Ba2FeTe3 (P-6)

Ba2FeTe3 was modelled from Ba2CuSe3 (P-6; itself a randomly generated crystal) by replacing Se by Te, then replacing Cu by Fe.

Method
Structure relaxed by PBEsol in the program VASP. Also run on that structure: r2SCAN (VASP). Relaxed separately: the machine-learned potential PET-OMat-S.

Computing times, on virtual CPUs of a shared server
Method | k-points | One run
PBEsol (VASP) | 6×6×8 | 4.2 min on 4 CPUs
r2SCAN (VASP) | 6×6×8 | 11 min on 6 CPUs
PET-OMat-S | n/a | under 1 s on 1 CPU
One run is the wall time to compute the 6-atom cell from scratch, at fixed geometry with those k-points, plus any analysis of its bands, orbitals and charges, which differs between methods.

A machine-learned potential finds that this structure, once disturbed, distorts and gains at least 216 meV per atom. Spin-orbit coupling is left out of the properties listed below, though the crystal holds Te. Bulk Ba2FeTe3 was computed with parallel spins. At its relaxed geometry under PBEsol, one antiparallel start ends within 15 meV per magnetic atom, so the true order is left open.

Properties
Property | Method and value
Band gap (eV) | PBEsol gives 0.00, r2SCAN gives 0.54
Formation energy (eV/atom) | PBEsol gives −0.639, PET-OMat-S gives −0.776
Spin moment per atom (μB) | PBEsol gives 0.68, r2SCAN gives 0.67
Volume per atom (Å³) | PBEsol gives 47.62, PET-OMat-S gives 50.27

It has no band gap in PBEsol.

Stability
At 0 K, PET-OMat-S finds it unstable, with imaginary vibration at the zone centre (down to 26i cm⁻¹).

Structure
The crystal is hexagonal (P-6). Its primitive cell in fractional coordinates:
a, b, c = 8.153, 8.153, 4.963 Å; α, β, γ = 90°, 90°, 120°
Fe 0 0 0.5
Te 0.0752 0.341 0.5
Te 0.659 0.7342 0.5
Te 0.2658 0.9248 0.5
Ba 0.6667 0.3333 0.5
Ba 0.3333 0.6667 0

Fe has 3 Te at 2.53 Å.